Relaxed surfaces of BeCd3Te4 (I-42m)

Miller indices refer to the conventional cell with roughly a = 6.3 Å, c = 12.6 Å. A slab's termination, or an adsorbate's site, needn't be the most stable one. Unless it was free, the lattice is the bulk crystal's, which may come from another functional.

A (102) slab (5 Be, 15 Cd and 20 Te atoms), relaxed in r2SCAN+rVV10:
40
Lattice="6.3037 0 0 0 17.7494 0 0 0 23.669" pbc="T T F"
Te 1.559 4.488 6.987
Te 1.625 9.18 7.2
Te 1.738 13.069 7.2
Te 1.254 17.715 7.421
Cd 2.807 2.202 7.945
Cd 2.788 6.784 7.892
Be 2.799 11.095 7.983
Cd 2.8 15.496 7.959
Cd 0.227 4.459 9.457
Te 4.663 11.117 9.459
Cd 0.156 13.303 9.51
Te 5.035 2.047 9.605
Cd 0.136 8.891 9.58
Te 4.992 15.714 9.625
Be 0.099 17.739 9.558
Te 4.741 6.63 9.838
Te 1.485 0.012 11.634
Cd 3.264 2.202 11.782
Te 1.84 4.633 11.798
Be 3.303 6.636 11.834
Cd 3.228 15.511 11.834
Te 1.84 8.638 11.871
Cd 3.264 11.07 11.887
Te 1.485 13.26 12.035
Te 4.741 6.641 13.831
Te 4.992 15.307 14.044
Cd 0.136 4.381 14.089
Te 5.035 11.225 14.064
Be 0.099 13.282 14.111
Te 4.663 2.155 14.21
Cd 0.227 8.813 14.212
Cd 0.156 17.718 14.159
Be 2.799 2.177 15.686
Cd 2.807 11.069 15.724
Cd 2.8 15.525 15.71
Cd 2.788 6.488 15.777
Te 1.254 13.306 16.248
Te 1.738 0.203 16.469
Te 1.625 4.092 16.469
Te 1.559 8.784 16.682

A (110) slab (3 Be, 9 Cd and 12 Te atoms), relaxed in r2SCAN+rVV10 with the first 8 atoms held:
24
Lattice="7.6741 0 0 -2.4961 7.2568 0 0 0 25.7496" pbc="T T F"
Be 0 0 11.647
Te 0.001 2.46 11.647
Cd 2.589 3.628 11.647
Te 2.852 6.456 11.647
Te -1.333 6.427 13.65
Cd 3.837 0 13.876
Cd -1.248 3.628 13.876
Te 3.752 2.799 14.102
Te 0.206 2.896 6.965
Te 2.506 6.12 6.965
Cd 7.31 0.26 7.718
Be 2.259 3.864 7.741
Te 3.785 2.775 9.216
Cd -1.174 3.594 9.313
Cd 1.398 7.198 9.313
Te -1.275 6.386 9.716
Te 0.276 2.792 16.089
Te 2.628 6.088 16.089
Be 2.611 3.613 16.162
Cd -2.425 7.206 16.177
Cd 3.449 0.218 17.782
Cd 6.094 3.924 17.782
Te 3.581 2.92 18.276
Te -1.431 6.497 18.716

A (103) slab (6 Be, 18 Cd and 24 Te atoms), relaxed in r2SCAN+rVV10 with the first 20 atoms held:
48
Lattice="11.7629 0 0 3.3781 12.1464 0 0 0 24.8043" pbc="T T F"
Te 3.257 4.167 10.665
Te 4.946 10.24 10.665
Cd 4.946 1.896 10.9
Cd 6.635 7.969 10.9
Te 7.565 2.969 11.135
Te 9.254 9.042 11.135
Cd 9.138 0.73 11.768
Cd 10.827 6.803 11.768
Te 11.813 1.456 12.226
Te 13.502 7.529 12.226
Be 3.257 5.637 12.637
Be 4.946 11.71 12.637
Te 3.844 0.401 13.048
Te 5.533 6.474 13.048
Cd 7.449 4.471 13.506
Cd 9.138 10.544 13.506
Te 9.953 5.577 14.14
Te 11.642 11.65 14.14
Cd 11.642 3.305 14.374
Cd 13.331 9.378 14.374
Te 8.06 3.016 6.996
Te 0.842 1.584 7.499
Te 2.635 7.704 7.487
Cd 9.847 1.245 7.905
Cd 12.333 6.302 8.366
Te 5.259 0.289 8.559
Te 7.001 6.409 8.584
Cd 4.354 5.897 8.777
Cd 5.937 11.996 8.763
Be 7.992 4.208 8.987
Te 12.291 11.155 9.503
Te 10.487 4.938 9.695
Be 9.919 10.832 9.693
Cd 12.526 2.932 9.941
Cd 14.213 9.126 9.966
Te 2.676 4.103 14.512
Cd 6.111 8.585 14.739
Te 4.141 10.523 14.655
Be 8.566 1.445 15.541
Be 10.135 7.512 15.529
Cd 4.411 1.627 15.607
Te 6.834 3 15.815
Cd 13.399 6.053 15.934
Te 8.494 9.148 15.904
Cd 1.016 0.471 16.62
Te 10.546 2.098 16.66
Te 12.108 8.208 16.718
Te 3.335 0.704 17.895
